Relaxed point defects in CaSO3 (P21/c)

Each is one defect in a periodic cell, named by the atoms that it adds and removes. Nearby atoms may have rearranged, and its site needn't be the most stable one. Unless it was free, the lattice is the bulk crystal's, which may come from another functional.

N in place of one O atom (Ca32NO95S32, charge -1), loosely relaxed in r2SCAN:
160
Lattice="9.6239 -6.756 -0.0251 9.6239 6.756 -0.0251 -0.0432 0 16.705" pbc="T T T"
O 3.927 -1.868 0.146
O 13.549 -1.855 0.107
O 6.343 -1.538 0.237
O 15.967 -1.521 0.191
O 10.155 -1.867 0.636
S 8.901 1.604 0.737
O 10.189 4.894 0.679
S 8.905 -5.147 0.79
O 8.105 0.349 0.812
O 17.741 0.351 0.798
S 5.094 -1.63 1.003
S 14.725 -1.622 0.957
Ca 2.413 -0.003 1.424
Ca 12.036 -0.016 1.383
O 8.101 2.663 1.393
O 8.095 -4.109 1.472
O 10.158 1.458 1.484
O 10.156 -5.303 1.55
O 4.82 -0.36 1.739
O 14.446 -0.362 1.711
O 5.253 -2.688 2.022
O 14.885 -2.689 1.97
Ca 8.296 -1.811 2.13
Ca 8.299 4.95 2.123
Ca 5.974 1.771 2.198
Ca 15.587 1.766 2.198
O 3.412 1.634 3.006
O 13.004 1.597 2.975
O 10.243 -2.903 3.345
O 2.757 -1.721 3.295
O 12.376 -1.732 3.26
O 10.337 -0.532 3.305
O 10.265 3.833 3.339
O 10.325 6.207 3.332
S 11.017 -1.749 3.83
S 11.02 4.991 3.838
S 7.202 -0.03 3.924
S 16.827 -0.02 3.918
Ca 9.457 -5.068 4.048
Ca 9.455 1.676 4.036
Ca 14.58 -1.704 4.226
Ca 4.946 -1.699 4.288
S 7.189 -3.39 4.412
S 13.016 1.601 4.446
S 7.206 3.359 4.373
S 3.408 1.633 4.478
O 13.774 0.445 4.945
O 11.664 -5.089 4.993
O 4.162 0.475 4.978
O 11.652 1.633 5.003
O 4.089 2.85 5.008
O 13.701 2.82 4.957
O 11.043 -1.743 5.299
O 11.045 4.978 5.307
Ca 8.424 -1.597 6.106
Ca 8.451 5.151 6.112
Ca 6.112 1.564 6.201
Ca 15.736 1.584 6.19
O 9.232 -6.084 6.273
O 9.153 0.695 6.269
O 9.622 -3.743 6.549
O 9.594 3.016 6.578
O 4.28 -1.961 6.749
O 13.906 -1.904 6.783
Ca 12.016 -3.358 6.899
O 6.306 -0.712 6.923
O 15.962 -0.703 6.906
Ca 12.015 3.345 6.882
S 9.334 -5.013 7.285
S 9.315 1.74 7.303
S 15.153 -1.764 7.547
O 6.323 3.735 7.499
O 6.299 -2.993 7.609
S 5.481 -1.753 7.583
O 13.868 1.552 7.644
O 4.232 1.5 7.672
O 8.046 -4.92 7.981
O 8.063 1.83 8.063
O 10.458 -5.233 8.197
O 10.478 1.484 8.157
O 8.763 -1.4 8.426
O 11.094 4.887 8.447
O 11.159 -1.799 8.537
O 8.695 5.283 8.502
O 5.143 -1.388 8.949
O 14.924 -1.481 8.962
O 12.917 -3.675 9.131
S 4.036 1.796 9.099
S 13.63 1.77 9.078
O 12.82 3.013 9.188
S 9.902 -1.699 9.294
S 9.896 4.965 9.288
O 12.833 0.676 9.663
Ca 7.24 -3.532 9.843
O 3.214 0.769 9.764
O 5.31 1.908 9.825
O 14.877 1.895 9.838
Ca 7.198 3.363 9.759
O 9.603 -2.981 9.99
O 9.614 3.665 9.96
O 10.072 -0.676 10.348
O 10.158 5.957 10.351
Ca 13.065 -1.561 10.462
Ca 3.386 -1.516 10.52
Ca 10.639 -5.162 10.593
Ca 10.78 1.606 10.557
N 8.257 -5.077 11.297
O 8.161 1.762 11.358
O 15.133 -2.863 11.636
O 7.538 -1.646 11.63
O 7.554 5.081 11.623
O 5.484 -2.833 11.662
O 5.412 -0.459 11.679
O 15.04 -0.492 11.656
S 6.172 -1.616 12.177
S 15.812 -1.638 12.154
S 12.007 -3.346 12.268
S 11.993 3.411 12.301
Ca 4.603 1.701 12.403
Ca 14.312 1.695 12.414
Ca 9.728 -1.735 12.6
Ca 9.725 5.14 12.647
S 12.022 0.004 12.723
S 8.212 -5.027 12.768
S 2.401 0.024 12.769
S 8.179 1.761 12.829
O 8.879 0.551 13.347
O 8.92 2.931 13.322
O 8.944 -3.853 13.393
O 6.812 1.708 13.386
O 16.462 1.677 13.388
O 8.898 -6.228 13.476
O 15.822 -1.63 13.626
O 6.173 -1.608 13.651
Ca 13.234 -1.776 14.433
Ca 10.811 -4.935 14.473
Ca 3.607 -1.775 14.466
Ca 10.911 1.828 14.496
O 4.32 2.673 14.686
O 13.946 2.682 14.663
O 14.4 0.356 14.95
O 4.754 0.343 14.97
O 9.051 -1.446 15.185
Ca 16.841 0.056 15.181
O 9.055 5.256 15.231
O 11.114 -2.652 15.265
Ca 7.165 0.002 15.252
O 11.139 4.093 15.313
S 4.504 1.619 15.704
S 14.123 1.626 15.682
O 11.111 -0.336 15.834
S 10.316 -1.592 15.914
O 1.477 -0.336 15.876
S 10.328 5.152 15.95
O 9.072 1.89 16.023
O 9.091 -4.806 16.098
O 3.3 1.536 16.531
O 12.886 1.529 16.464
O 5.711 1.853 16.516
O 15.295 1.882 16.529

N in place of one O atom (Ca32NO95S32, charge +1), loosely relaxed in r2SCAN:
160
Lattice="9.6239 -6.756 -0.0251 9.6239 6.756 -0.0251 -0.0432 0 16.705" pbc="T T T"
O 15.807 -1.494 0.026
O 3.878 -1.806 0.196
O 13.411 -1.824 0.205
O 6.295 -1.556 0.27
O 10.111 -1.894 0.505
S 8.879 1.592 0.703
O 10.168 4.999 0.691
S 8.807 -5.192 0.824
S 14.674 -1.604 0.938
O 17.631 0.321 0.9
O 8.053 0.361 0.877
S 5.059 -1.631 1.057
O 8.098 2.709 1.267
Ca 2.408 -0.002 1.431
Ca 12.023 0.002 1.38
O 10.138 1.468 1.445
O 10.12 -5.341 1.462
O 8.07 -4.124 1.526
O 14.462 -0.353 1.724
O 4.822 -0.369 1.815
O 14.933 -2.682 1.912
O 5.19 -2.712 2.044
Ca 8.324 -1.811 2.155
Ca 6.018 1.753 2.201
Ca 15.556 1.763 2.227
Ca 8.307 4.924 2.164
O 3.427 1.637 3.005
O 12.976 1.605 2.97
O 12.385 -1.74 3.211
O 10.254 -2.913 3.305
O 2.745 -1.686 3.32
O 10.345 -0.542 3.263
O 10.301 6.225 3.349
O 10.261 3.849 3.368
S 11.031 -1.761 3.79
S 11.009 5.017 3.859
Ca 9.426 -5.057 4.046
S 7.227 -0.018 3.987
S 16.809 -0.046 3.953
Ca 9.483 1.665 4.073
Ca 14.567 -1.718 4.172
Ca 4.944 -1.684 4.287
S 7.194 3.32 4.31
S 7.2 -3.375 4.385
S 13.014 1.609 4.439
S 3.391 1.645 4.477
O 13.778 0.448 4.924
O 13.716 2.824 4.941
O 11.638 -5.085 4.963
O 13.683 -3.886 4.989
O 4.148 0.495 5.005
O 11.665 1.646 5.022
O 11.067 -1.753 5.257
O 11.035 5.012 5.331
Ca 8.44 -1.637 6.142
Ca 15.708 1.558 6.084
Ca 8.409 5.129 6.066
Ca 6.1 1.551 6.168
O 9.018 -5.988 6.337
O 9.281 0.598 6.332
O 9.634 -3.693 6.548
O 9.581 2.96 6.457
Ca 12.062 -3.325 6.886
O 4.337 -2.004 6.861
O 13.935 -1.869 6.852
Ca 12.015 3.353 6.88
O 6.352 -0.731 6.977
O 15.978 -0.627 7.012
S 9.471 -4.966 7.296
S 9.374 1.726 7.274
O 6.42 3.77 7.353
O 6.447 -3.072 7.468
S 15.221 -1.768 7.55
S 5.606 -1.851 7.589
O 13.864 1.633 7.607
O 4.313 1.713 7.724
O 10.79 -5.274 7.879
O 8.122 1.802 8.036
O 10.555 1.617 8.142
O 8.505 -4.845 8.395
O 8.711 5.095 8.421
O 8.736 -1.718 8.549
O 11.166 -1.677 8.604
O 11.128 4.871 8.583
O 15.05 -1.653 9.008
O 5.393 -1.628 9.024
S 13.691 1.794 9.053
S 4.01 1.836 9.156
O 12.837 3.003 9.249
O 12.788 -3.7 9.273
S 9.861 4.919 9.316
S 9.929 -1.619 9.399
O 12.925 0.669 9.631
Ca 7.224 3.323 9.632
O 3.255 0.683 9.651
Ca 7.245 -3.394 9.846
O 14.955 1.928 9.768
O 5.249 1.994 9.952
O 9.612 3.659 10.073
Ca 10.332 -5.193 10.24
O 9.893 -0.416 10.237
Ca 13.147 -1.545 10.336
O 9.929 6 10.314
O 9.896 -2.777 10.354
Ca 3.488 -1.559 10.382
Ca 10.897 1.668 10.516
N 8.201 -4.963 11.335
O 7.915 1.856 11.397
O 15.113 -0.378 11.587
O 7.341 4.819 11.579
O 5.483 -2.87 11.696
O 7.5 -1.623 11.708
O 5.353 -0.509 11.707
O 14.704 -2.692 11.918
S 6.128 -1.647 12.235
S 15.678 -1.586 12.187
S 11.954 -4.484 12.35
Ca 4.971 1.676 12.434
S 11.966 3.57 12.363
Ca 14.401 1.722 12.454
Ca 9.633 -1.714 12.617
S 12.08 -0.265 12.595
S 2.328 0.144 12.569
Ca 9.501 5.176 12.59
S 8.213 -4.956 12.806
S 8.239 1.785 12.822
O 9.149 0.651 13.1
O 8.924 2.99 13.297
O 8.892 -6.198 13.464
O 8.977 -3.819 13.455
O 16.483 1.759 13.47
O 15.836 -1.457 13.642
O 6.987 1.561 13.587
O 6.101 -1.624 13.704
Ca 10.92 1.789 14.499
Ca 3.56 -1.727 14.565
Ca 13.368 -1.709 14.575
Ca 10.684 -4.998 14.714
O 4.463 2.808 14.715
O 13.919 2.765 14.69
O 4.674 0.439 14.802
O 14.344 0.446 14.908
O 11.092 -2.629 15.108
O 9.068 -1.345 15.061
Ca 16.818 0.119 15.22
O 9.06 5.258 15.22
Ca 7.1 -0.041 15.366
O 11.1 3.992 15.411
S 4.471 1.666 15.642
S 14.089 1.693 15.693
S 10.319 -1.568 15.807
O 1.547 -0.416 15.771
O 11.162 -0.341 15.773
S 10.322 5.12 15.95
O 9.042 1.752 15.964
O 8.878 -4.891 16.1
O 3.2 1.59 16.371
O 12.849 1.572 16.464
O 5.626 1.722 16.548
O 15.26 1.904 16.546
